Relaxed structures from a DFT study of the asymmetric 46.8° grain boundary (1 -12 8)/(14 -3 2) (Σ19) in L12 Al3Sc

They can include metastable forms and reference structures, such as a clean host or a free molecule. Learned potentials proposed many of the starting structures, and made any amorphous part.

A form of the boundary (324 Al and 108 Sc atoms), relaxed in r2SCAN:
432
Lattice="14.7345 0 0.0029 -5.6671 16.3857 0.0023 2.4662 -0.8142 31.251" pbc="T T T"
Al 7.367 0 0.003
Sc 4.534 8.193 0.005
Al -2.839 10.233 0.133
Al 0.001 2.047 0.187
Al 7.369 4.079 0.317
Sc 4.522 12.256 0.262
Al -2.836 14.314 0.404
Al 0.019 6.13 0.452
Al 7.354 8.141 0.583
Sc 4.529 16.332 0.568
Al 2.852 2.019 0.748
Al 0.007 10.2 0.7
Al 7.351 12.216 0.796
Sc 10.205 4.023 0.858
Al 0.004 14.271 0.986
Al 2.868 6.09 1.068
Sc 10.191 8.118 1.138
Al 7.365 16.301 1.127
Al 5.673 1.975 1.311
Al 2.831 10.153 1.265
Al 13.039 3.994 1.442
Sc 10.185 12.183 1.362
Al 5.674 6.038 1.627
Al 2.827 14.221 1.561
Al -1.705 8.079 1.676
Sc -4.527 16.26 1.682
Al 5.646 10.085 1.848
Al 8.505 1.907 1.87
Sc 1.148 3.994 2.018
Al -1.713 12.161 1.965
Al 8.496 5.984 2.15
Al 5.64 14.193 2.108
Al -1.693 16.244 2.25
Sc 1.139 8.05 2.276
Al 11.351 1.86 2.414
Al 8.477 10.059 2.395
Sc 1.122 12.103 2.577
Al 3.987 3.954 2.657
Al 11.332 5.938 2.678
Al 8.494 14.141 2.651
Sc 1.128 16.187 2.835
Al 3.98 7.989 2.932
Al 11.304 10.063 2.947
Al 14.191 1.859 2.99
Al 3.945 12.077 3.112
Sc 6.819 3.865 3.219
Al -0.59 5.923 3.231
Al -3.425 14.09 3.196
Al 3.97 16.119 3.448
Al 2.297 1.848 3.547
Sc 6.807 7.943 3.499
Al -0.607 10.013 3.548
Al 9.665 3.803 3.639
Sc 6.774 12.029 3.561
Al -0.574 14.076 3.814
Al 2.295 5.909 3.95
Al 9.616 7.933 3.956
Sc 6.828 16.11 3.963
Al 2.25 9.944 4.148
Al 5.114 1.765 4.156
Al 9.591 11.976 4.212
Sc 12.456 3.76 4.307
Sc -2.34 7.899 4.433
Al 2.252 14.064 4.44
Al -5.099 16.128 4.438
Al 5.158 5.889 4.601
Al 7.963 1.637 4.733
Al 0.577 3.775 4.845
Al 5.124 9.942 4.782
Sc -2.33 11.985 4.807
Al 5.096 13.989 4.937
Al 7.99 5.768 5.044
Al 0.472 7.852 5.014
Sc -2.312 15.988 5.005
Al 7.97 9.957 5.233
Al 10.835 1.555 5.252
Al 10.773 5.766 5.449
Al 0.461 11.928 5.412
Al 7.884 13.929 5.409
Sc 3.456 3.827 5.617
Al 0.554 15.976 5.75
Al 10.615 9.979 5.826
Al 13.563 1.663 5.907
Sc 3.398 7.887 5.879
Sc 3.33 11.878 5.917
Al -4.08 13.869 5.944
Al -1.201 5.726 5.996
Al 6.436 3.561 6.133
Al 1.695 1.64 6.316
Al 6.327 11.842 6.32
Sc 9.339 3.49 6.361
Al -1.386 9.798 6.377
Sc 3.454 15.94 6.466
Al -1.136 13.902 6.62
Al 6.29 8.192 6.656
Al 4.407 1.406 6.824
Sc 9.15 7.761 6.755
Al 1.328 9.731 6.808
Al 6.312 15.814 6.936
Sc 9.126 15.812 7.129
Al 12.004 7.49 7.264
Al 1.572 13.867 7.305
Al 0.429 6.961 7.494
Al 5.413 5.748 7.552
Sc -0.013 3.722 7.672
Al 11.732 4.355 7.663
Al 4.817 13.479 7.749
Al 8.086 5.273 7.849
Al 2.798 5.928 7.788
Al -2.791 15.649 7.784
Sc 8.631 12.75 7.892
Al -3.138 12.327 7.954
Sc -0.318 11.714 8.235
Al 10.664 1.729 8.363
Al 7.886 2.269 8.431
Al 2.617 3.375 8.443
Al 7.987 10.015 8.442
Sc 5.115 10.571 8.512
Al 5.265 3.108 8.569
Al 2.455 11.395 8.646
Al 13.456 1.326 8.788
Sc 10.947 9.613 8.755
Al 1.458 1.011 9.04
Al -0.927 8.973 8.965
Al 4.576 7.821 9.141
Al 1.852 16.029 9.145
Al 4.776 0.408 9.22
Sc 1.888 8.456 9.265
Al 10.282 6.829 9.385
Sc 7.367 7.366 9.417
Al 7.427 15.038 9.425
Al 4.566 15.562 9.358
Sc 13.209 6.194 9.572
Al 10.247 14.467 9.569
Al -1.559 13.968 9.655
Al 1.258 5.629 9.911
Sc 9.712 4.03 10.05
Al 1.275 13.419 10.01
Al 12.583 3.459 10.228
Al 6.893 4.629 10.214
Sc 4.099 5.15 10.176
Al 6.866 12.262 10.162
Al 4.075 12.848 10.228
Al 9.741 11.709 10.28
Al -2.126 11.183 10.456
Sc 0.661 2.983 10.688
Al 0.682 10.625 10.71
Al 3.538 2.412 10.792
Al 9.153 1.303 10.894
Sc 6.384 1.883 10.902
Al 6.339 9.533 10.902
Al 3.538 10.073 10.861
Al 9.188 8.954 11.016
Sc 11.931 0.769 11.12
Al 14.759 0.214 11.231
Al 12.017 8.395 11.163
Sc -2.761 16.079 11.347
Al 0.105 7.831 11.402
Al 0.113 15.522 11.51
Al 2.957 7.312 11.6
Al 5.78 6.78 11.711
Sc 2.92 14.98 11.746
Al 11.428 5.669 11.83
Al 8.639 6.229 11.753
Al 5.765 14.415 11.789
Sc 8.592 13.849 11.889
Al -3.304 13.328 11.995
Al -0.513 5.116 12.098
Sc -0.482 12.794 12.193
Al 2.358 4.582 12.324
Al 2.37 12.217 12.402
Al 8.077 3.487 12.504
Al 5.212 4.01 12.463
Sc 5.23 11.668 12.533
Al 10.853 2.945 12.587
Al 8.048 11.119 12.589
Sc 10.881 10.582 12.717
Al 13.66 2.368 12.806
Al -1.036 10.019 12.918
Al 1.798 1.813 12.999
Al 4.638 1.256 13.129
Sc 1.799 9.468 13.098
Al 7.481 0.739 13.246
Sc 7.484 8.386 13.332
Al 4.642 8.924 13.253
Al 10.294 0.2 13.364
Al 10.312 7.835 13.436
Al 7.457 16.009 13.497
Sc 13.124 7.27 13.636
Al 10.296 15.472 13.618
Al 1.223 6.722 13.831
Al -1.616 14.923 13.772
Sc 4.075 6.176 13.973
Al 1.219 14.367 13.953
Al 6.924 5.639 14.068
Al 4.073 13.819 14.088
Sc 9.761 5.1 14.18
Al 6.914 13.275 14.194
Al 9.747 12.728 14.305
Al 12.562 4.539 14.351
Sc 0.644 3.973 14.522
Al -2.168 12.183 14.463
Al 0.661 11.624 14.647
Al 3.494 3.426 14.691
Sc 6.343 2.889 14.799
Al 3.491 11.077 14.797
Al 9.183 2.355 14.913
Al 6.348 10.535 14.905
Al 9.185 9.995 15.018
Sc 12.005 1.799 15.057
Al 14.833 1.241 15.232
Al 12.005 9.439 15.177
Sc 2.926 0.686 15.377
Al 0.093 8.883 15.361
Al 5.766 0.141 15.501
Al 2.927 8.333 15.522
Sc 8.603 -0.404 15.628
Al 5.77 7.789 15.631
Al 8.607 7.238 15.735
Al 5.768 15.43 15.755
Al 11.44 6.688 15.895
Sc 8.608 14.886 15.879
Al -3.299 14.331 16.024
Al -0.472 6.133 16.079
Al 2.349 5.577 16.238
Sc -0.471 13.772 16.199
Al 2.35 13.216 16.343
Al 5.186 5.037 16.351
Al 8.043 4.495 16.46
Sc 5.19 12.682 16.457
Al 10.873 3.947 16.609
Al 8.04 12.145 16.566
Sc 10.889 11.599 16.734
Al 13.702 3.389 16.794
Al -1.028 11.033 16.906
Al 1.787 2.843 16.952
Al 4.62 2.297 17.062
Sc 1.773 10.471 17.076
Al 7.461 1.752 17.168
Al 4.61 9.933 17.188
Al 10.315 1.205 17.304
Sc 7.458 9.395 17.283
Al 10.311 8.849 17.425
Al 13.15 0.649 17.484
Al 1.238 0.1 17.638
Sc -1.59 8.301 17.62
Al 4.076 -0.438 17.759
Al 1.222 7.736 17.82
Sc 4.05 7.185 17.924
Al 1.24 15.371 17.892
Al 6.892 6.648 18.004
Al 4.053 14.832 18.01
Al 6.896 14.315 18.128
Sc 9.734 6.104 18.158
Al 12.57 5.553 18.338
Al 9.736 13.759 18.257
Sc 0.653 4.99 18.539
Al -2.126 13.204 18.45
Sc 6.304 3.903 18.723
Al 3.485 4.452 18.667
Al 0.681 12.626 18.669
Al 6.321 11.561 18.793
Al 3.457 12.085 18.753
Al 9.163 3.354 18.854
Al 9.176 10.99 18.933
Sc 12.016 2.778 19.063
Al 12.046 10.455 19.158
Al 14.838 2.243 19.262
Sc 2.942 1.722 19.367
Al 0.106 9.903 19.426
Sc 8.614 0.591 19.51
Al 5.769 1.156 19.467
Al 5.753 8.792 19.546
Al 2.895 9.343 19.503
Al 11.421 0.05 19.747
Al 8.577 8.26 19.656
Sc 14.295 -0.508 19.909
Al 11.429 7.741 19.854
Al -3.226 15.358 20.026
Al -0.483 7.177 20.094
Sc -0.397 14.803 20.136
Al 2.346 6.618 20.24
Al 7.996 5.498 20.395
Al 5.195 6.039 20.355
Sc 5.15 13.688 20.354
Al 2.38 14.268 20.363
Al 10.852 4.946 20.546
Al 7.995 13.159 20.464
Sc 10.873 12.588 20.568
Al 13.66 4.388 20.801
Al 7.459 2.724 21.028
Al 1.793 3.863 20.977
Al 4.64 10.942 21.042
Al -1.049 12.113 21.028
Al 4.668 3.31 21.094
Sc 7.435 10.422 21.08
Al 10.258 2.153 21.246
Sc 1.821 11.542 21.207
Al 10.276 9.942 21.345
Al 13.093 1.603 21.602
Al 1.286 1.104 21.687
Sc -1.675 9.378 21.684
Al 4.107 0.533 21.831
Sc 4.167 8.206 21.84
Al 6.968 0.01 21.898
Al 1.252 8.743 21.871
Sc 9.646 7.116 21.991
Al 6.758 15.164 22.036
Al 9.681 -0.458 22.111
Al 6.957 7.751 22.116
Al 10.076 14.561 22.216
Al 12.461 6.599 22.291
Sc 0.586 5.959 22.501
Al -1.922 14.246 22.469
Al 9.079 4.176 22.61
Sc 6.418 5 22.745
Al 6.269 12.464 22.688
Al 3.546 5.557 22.815
Al 8.917 12.197 22.813
Al 3.648 13.302 22.826
Al 0.87 13.843 22.893
Sc 11.852 3.858 23.021
Al 14.671 3.244 23.302
Sc 2.903 2.821 23.364
Al 3.448 10.298 23.407
Al 14.325 -0.078 23.472
Al 6.717 2.092 23.508
Al 8.736 9.643 23.468
Al -0.198 11.217 23.593
Sc 11.547 11.85 23.584
Al 6.121 9.824 23.705
Al 11.105 8.61 23.763
Al 9.961 1.704 23.952
Al -0.47 8.081 23.992
Sc 2.408 -0.241 24.128
Al 5.221 -0.243 24.321
Al 10.206 5.841 24.448
Al 7.127 14.166 24.432
Sc 2.383 7.811 24.501
Al 12.67 1.669 24.636
Al 5.244 7.38 24.6
Sc 8.079 -0.369 24.79
Al 5.206 3.73 24.936
Al 12.919 5.774 24.879
Sc 2.195 12.081 24.895
Al 9.839 13.932 24.94
Al 5.098 12.01 25.123
Al 15.614 1.703 25.312
Sc 8.203 3.694 25.339
Al 12.734 9.846 25.261
Al -2.029 13.909 25.349
Al 0.918 5.593 25.43
Sc 8.136 7.684 25.377
Al 10.98 -0.404 25.507
Sc 8.077 11.744 25.639
Al 3.65 1.643 25.847
Al 11.073 3.644 25.844
Al 0.761 9.806 25.807
Al 3.564 5.614 26.023
Al 0.699 14.016 26.004
Al 11.061 7.72 26.242
Al 3.543 9.804 26.213
Sc 13.845 -0.416 26.251
Al 6.438 1.583 26.32
Sc 13.864 3.587 26.449
Al 10.957 11.796 26.412
Al 6.41 5.63 26.474
Al 3.571 13.935 26.524
Al 6.376 9.682 26.655
Al 16.633 -0.557 26.818
Al 9.282 1.508 26.816
Sc 13.873 7.673 26.823
Sc -0.923 11.812 26.95
Al 1.943 3.595 27.044
Al 9.284 5.628 27.109
Al 6.42 13.807 27.1
Sc 4.705 -0.538 27.293
Al 1.917 7.638 27.3
Al 9.239 9.663 27.307
Al 12.108 1.496 27.443
Al 1.868 11.768 27.617
Sc 4.76 3.542 27.695
Al 12.14 5.559 27.709
Al 9.237 13.724 27.709
Al 7.563 -0.548 27.808
Sc 4.726 7.628 27.758
Al 12.124 9.648 28.025
Sc 4.715 11.706 28.037
Al 14.959 1.481 28.06
Al 7.589 3.495 28.144
Al 0.23 5.509 28.309
Al 7.554 7.582 28.324
Al -2.658 13.712 28.266
Sc 10.406 -0.616 28.422
Al 3.04 1.43 28.606
Al 0.202 9.633 28.578
Al 7.547 11.618 28.6
Sc 10.411 3.468 28.679
Al 0.183 13.712 28.842
Al 3.057 5.512 28.862
Al 13.227 -0.672 29.006
Sc 10.395 7.521 28.98
Al 5.894 1.378 29.148
Al 3.037 9.587 29.106
Sc 10.385 11.578 29.238
Al 13.246 3.411 29.291
Al 5.888 5.486 29.409
Al 3.028 13.664 29.386
Sc 16.06 -0.689 29.575
Al 13.238 7.492 29.58
Al 5.86 9.534 29.63
Al 8.707 1.35 29.696
Al -1.505 11.578 29.814
Sc 1.349 3.388 29.894
Al 5.861 13.597 29.945
Al 8.702 5.419 29.991
Al 4.168 -0.729 30.13
Sc 1.342 7.454 30.118
Al 8.665 9.482 30.189
Al 11.529 1.301 30.27
Sc 1.329 11.549 30.398
Al 4.182 3.355 30.46
Al 8.682 13.552 30.508
Al 11.527 5.371 30.556
Sc 7.005 -0.76 30.689
Al 4.179 7.43 30.673
Al 11.515 9.442 30.804
Al 14.37 1.258 30.853
Al 4.165 11.492 30.939
Sc 7.011 3.315 30.994
Al 14.372 5.339 31.123
Al 11.532 13.525 31.069
